Relaxed surfaces of CdGa2SnAs4 (I-42m)

Miller indices refer to the conventional cell with roughly a = 6.0 Å, c = 11.9 Å. A slab's termination, or an adsorbate's site, needn't be the most stable one. Unless it was free, the lattice is the bulk crystal's, which may come from another functional.

A (102) slab (20 As, 5 Cd, 10 Ga and 5 Sn atoms), relaxed in r2SCAN+rVV10:
40
Lattice="5.8043 0 0 0 16.4293 0 0 0 22.7541" pbc="T T F"
As 1.608 8.131 6.764
As 1.422 16.25 6.914
As 1.184 4.323 6.98
As 1.284 12.36 7.176
Cd 2.52 2.145 7.45
Ga 2.607 6.106 7.684
Sn 2.646 10.236 7.719
Ga 2.608 14.336 7.769
Cd 0.262 8.222 9.107
Sn 0.115 0.042 9.155
As 4.439 2.178 9.228
Ga 0.183 4.107 9.198
As 4.513 6.106 9.206
As 4.482 14.293 9.271
Ga 0.085 12.287 9.359
As 4.476 10.291 9.513
Ga 3.012 2.107 11.232
As 1.53 4.067 11.303
As 1.515 0.136 11.38
Sn 3.065 6.176 11.377
As 1.515 12.216 11.374
Cd 2.942 14.391 11.377
As 1.53 8.286 11.451
Ga 3.012 10.245 11.522
As 4.476 2.061 13.241
Ga 0.085 0.065 13.395
As 4.513 6.246 13.548
As 4.439 10.174 13.526
As 4.482 14.489 13.483
Cd 0.262 4.13 13.647
Ga 0.183 8.245 13.556
Sn 0.115 12.31 13.599
Sn 2.646 2.117 15.035
Ga 2.608 14.446 14.985
Ga 2.607 6.246 15.07
Cd 2.52 10.207 15.304
As 1.284 16.422 15.579
As 1.184 8.03 15.774
As 1.422 12.531 15.84
As 1.608 4.222 15.99

A (103) slab (32 As, 8 Cd, 16 Ga and 8 Sn atoms), relaxed in r2SCAN+rVV10:
64
Lattice="5.8043 0 0 0 20.9374 0 0 0 27.2719" pbc="T T F"
As 4.135 5.267 7.329
Sn 4.957 2.795 7.696
As 4.139 9.14 7.985
As 2.215 14.973 8.037
As 1.599 19.308 8.005
Ga 5.382 7.078 8.382
Ga 2.842 17.28 8.608
Cd 2.882 0.544 8.709
Cd 5.262 11.264 8.95
As 1.423 2.781 9.042
As 4.066 13.667 9.224
Ga 2.833 4.79 9.376
Ga 0.271 15.102 9.697
As 1.447 6.771 9.866
As 4.781 17.174 10
Sn 2.834 8.956 10.242
Sn 0.311 19.361 10.294
As 4.489 0.416 10.786
As 1.366 11.07 10.81
Ga 0.1 2.396 11.106
As 4.368 4.357 11.309
Ga 2.951 12.958 11.309
As 1.512 14.841 11.776
Cd 5.712 6.498 11.969
Cd 3.129 16.88 12.023
As 4.245 8.59 12.445
As 1.642 18.969 12.507
Ga 5.801 10.465 12.812
Ga 3.088 20.918 12.798
As 1.554 1.923 13.03
As 4.358 12.407 13.238
Sn 2.923 4.071 13.436
Sn 0.021 14.481 13.835
As 1.456 6.146 14.034
As 4.456 16.629 14.242
Ga 2.899 8.087 14.46
Ga 0.186 18.572 14.474
As 1.343 9.962 14.827
As 4.544 20.52 14.765
Cd 0.227 1.672 15.249
Cd 2.81 12.055 15.303
As 4.414 3.711 15.496
Ga 0.049 5.595 15.963
As 1.466 14.195 15.963
Ga 3.003 16.157 16.166
As 4.268 7.482 16.462
As 1.587 18.136 16.486
Sn 5.736 9.596 17.03
Sn 3.213 20.129 16.977
As 1.879 1.378 17.272
As 4.35 11.781 17.406
Ga 3.174 3.45 17.575
Ga 5.735 13.762 17.896
As 1.163 4.885 18.047
As 4.326 15.771 18.23
Cd 2.359 7.289 18.322
Cd 5.785 18.008 18.563
Ga 5.744 1.272 18.664
Ga 2.48 11.474 18.89
As 5.117 3.579 19.235
As 1.237 9.413 19.287
As 4.501 20.182 19.266
Sn 2.055 15.757 19.576
As 1.233 13.285 19.943

A (001) slab (12 As, 3 Cd, 6 Ga and 3 Sn atoms), relaxed in r2SCAN+rVV10:
24
Lattice="5.8043 0 0 0 5.8043 0 0 0 31.8188" pbc="T T F"
As 4.259 1.21 8.278
Ga 0 2.902 8.257
As 1.546 4.594 8.278
Cd 2.902 2.902 9.871
Sn 0 0 10.05
As 1.484 1.482 11.581
As 4.32 4.323 11.581
Ga 0 2.902 12.948
Ga 2.902 0 12.951
As 4.358 1.447 14.317
As 1.446 4.357 14.317
Cd 0 0 15.909
Sn 2.902 2.902 15.909
As 1.446 1.447 17.502
As 4.358 4.357 17.502
Ga 2.902 0 18.868
Ga 0 2.902 18.871
As 4.32 1.482 20.238
As 1.484 4.323 20.238
Sn 0 0 21.769
Cd 2.902 2.902 21.948
As 1.546 1.21 23.541
As 4.259 4.594 23.541
Ga 0 2.902 23.561

A (211) slab (20 As, 5 Cd, 10 Ga and 5 Sn atoms), relaxed in r2SCAN+rVV10 with the first 14 atoms held:
40
Lattice="7.1158 0 0 0.014 10.8635 0 0 0 26.7049" pbc="T T F"
As 6.025 3.165 11.325
Sn 0.014 9.313 11.623
As 4.673 10.027 11.915
Ga 5.939 5.433 12.257
As 3.657 6.265 12.602
Cd 4.749 1.554 12.89
As 2.286 2.276 13.185
Ga 3.572 8.538 13.523
As 1.29 9.374 13.859
Sn 2.381 4.658 14.157
As 7.041 5.372 14.448
Ga 1.191 0.778 14.79
As 6.025 1.611 15.136
Cd 0.014 7.762 15.424
As 5.822 4.767 7.376
Ga 0.628 3.271 7.792
As 4.438 0.712 7.851
Cd 7.007 0.726 8.029
As 3.594 7.972 8.297
Ga 5.524 6.71 8.817
Sn 4.662 3.036 8.998
As 2.284 3.938 9.51
Ga 3.759 10.023 9.599
As 1.389 0.011 10.056
Cd 2.563 6.466 10.15
As 7.116 6.898 10.683
Ga 1.196 2.313 10.98
As 4.698 8.571 15.632
Ga 6.018 3.877 16.125
As 3.717 4.726 16.487
Sn 4.756 10.861 16.784
As 2.224 0.793 17.081
Ga 3.876 7.06 17.291
As 1.52 7.667 17.666
Cd 1.942 3.343 17.767
Ga 0.859 9.908 18.053
As 6.646 3.757 18.552
Sn 6.905 6.28 18.917
As 5.813 10.151 19.137
As 4.918 7.854 19.457

A (103) slab (48 As, 12 Cd, 24 Ga and 12 Sn atoms), relaxed in r2SCAN+rVV10 with the first 30 atoms held:
96
Lattice="5.8043 0 0 0 20.9374 0 0 0 33.7178" pbc="T T F"
As 1.455 6.113 14.132
As 4.357 16.581 14.132
Ga 2.902 8.069 14.442
Ga 0 18.538 14.442
As 1.447 10.019 14.756
As 4.349 20.488 14.756
Cd 0 1.628 15.247
Cd 2.902 12.097 15.247
As 4.349 3.706 15.739
As 1.447 14.174 15.739
Ga 0 5.656 16.053
Ga 2.902 16.124 16.053
As 4.357 7.612 16.363
As 1.455 18.081 16.363
Sn 0 9.683 16.859
Sn 2.902 20.152 16.859
As 1.455 1.286 17.355
As 4.357 11.754 17.355
Ga 2.902 3.242 17.665
Ga 0 13.711 17.665
As 1.447 5.192 17.979
As 4.349 15.661 17.979
Cd 2.902 7.27 18.47
Cd 0 17.738 18.47
As 1.447 9.347 18.962
As 4.349 19.816 18.962
Ga 0 0.828 19.276
Ga 2.902 11.297 19.276
As 4.357 2.785 19.586
As 1.455 13.254 19.586
As 4.089 5.227 7.422
Sn 4.925 2.765 7.769
As 4.12 9.084 7.948
As 2.158 14.981 7.913
As 1.534 19.342 7.972
Ga 5.367 7.044 8.417
Ga 2.761 17.285 8.527
Cd 2.842 0.549 8.717
Cd 5.226 11.239 8.879
As 1.377 2.765 9.126
As 4.014 13.657 9.1
Ga 2.794 4.764 9.478
Ga 0.208 15.102 9.572
As 1.416 6.749 9.926
As 4.704 17.172 9.909
Sn 2.836 8.924 10.217
Sn 0.218 19.362 10.245
As 1.347 11.036 10.73
As 4.418 0.421 10.815
Ga 0.049 2.39 11.185
Ga 2.912 12.939 11.193
As 4.324 4.338 11.428
As 1.479 14.841 11.629
Cd 3.034 16.922 11.929
Cd 5.722 6.458 12.055
As 4.247 8.57 12.422
As 1.489 18.958 12.48
Ga 0.016 10.448 12.76
Ga 2.944 20.895 12.772
As 1.48 1.922 13.125
As 4.346 12.385 13.108
Sn 2.918 4.028 13.59
Sn 5.77 14.48 13.656
Sn 0.016 4.87 20.128
Sn 2.867 15.355 20.062
As 4.382 6.976 20.593
As 1.444 17.45 20.61
Ga 0.042 8.94 20.946
Ga 2.918 19.387 20.957
As 4.392 10.877 21.237
As 1.345 0.328 21.295
Cd 2.82 2.44 21.662
Cd 0.132 12.913 21.789
As 4.381 14.994 22.089
As 1.422 4.56 22.29
Ga 2.951 6.508 22.533
Ga 0.01 16.896 22.525
As 1.516 8.477 22.903
As 4.249 18.799 22.987
Sn 3.12 10.473 23.472
Sn 5.738 20.912 23.501
As 4.318 2.149 23.792
As 1.802 12.663 23.809
Ga 3.11 14.733 24.146
Ga 5.696 4.134 24.24
As 4.279 6.133 24.591
As 1.111 16.178 24.618
Cd 2.324 18.596 24.839
Cd 5.744 8.349 25
Ga 5.663 12.55 25.191
Ga 2.465 1.854 25.301
As 4.436 10.493 25.746
As 5.06 14.854 25.805
As 1.218 20.751 25.77
Sn 2.023 6.133 25.949
As 1.187 3.671 26.296

A (102) slab (32 As, 8 Cd, 16 Ga and 8 Sn atoms), relaxed in r2SCAN+rVV10 with the first 28 atoms held:
64
Lattice="5.8043 0 0 0 16.4293 0 0 0 28.9151" pbc="T T F"
Ga 2.902 2.069 11.377
Sn 2.902 6.176 11.377
Ga 2.902 10.284 11.377
Cd 2.902 14.391 11.377
As 1.447 0.095 11.451
As 1.455 8.304 11.457
Ga 0 0.018 13.431
As 4.349 1.992 13.357
Cd 0 4.126 13.431
Ga 0 8.233 13.431
As 4.357 10.212 13.351
Sn 0 12.34 13.431
As 4.349 6.259 13.505
As 4.357 14.468 13.51
As 1.447 8.156 15.41
As 1.455 16.376 15.405
Sn 2.902 2.075 15.484
Ga 2.902 6.182 15.484
Cd 2.902 10.29 15.484
Ga 2.902 14.397 15.484
As 1.455 4.203 15.564
As 1.447 12.423 15.559
Cd 0 0.024 17.538
Ga 0 4.132 17.538
As 4.357 6.111 17.458
Sn 0 8.239 17.538
Ga 0 12.346 17.538
As 4.349 14.32 17.464
As 1.482 8.101 6.756
As 1.323 16.292 6.944
As 1.085 4.301 6.978
As 1.212 12.394 7.093
Cd 2.463 2.159 7.515
Sn 2.531 10.237 7.628
Ga 2.501 6.092 7.694
Ga 2.521 14.368 7.746
Cd 0.163 8.209 9.118
Sn 0.053 0.058 9.211
Ga 0.06 4.089 9.184
As 4.398 6.104 9.231
As 4.398 14.317 9.244
As 4.329 2.159 9.347
Ga 5.787 12.312 9.256
As 4.385 10.301 9.398
As 1.434 4.041 11.261
As 1.436 12.25 11.257
As 4.339 2.165 17.658
As 4.336 10.374 17.654
As 1.483 4.114 19.517
As 1.427 12.257 19.569
As 1.496 0.098 19.671
Ga 2.885 2.103 19.659
As 1.496 8.311 19.684
Ga 2.962 10.327 19.731
Sn 2.955 14.357 19.704
Cd 3.065 6.206 19.797
Ga 5.423 0.047 21.169
Ga 5.403 8.323 21.221
Sn 5.434 4.179 21.287
Cd 5.365 12.256 21.4
As 4.115 2.021 21.822
As 3.987 10.114 21.937
As 4.225 14.552 21.971
As 4.384 6.314 22.159
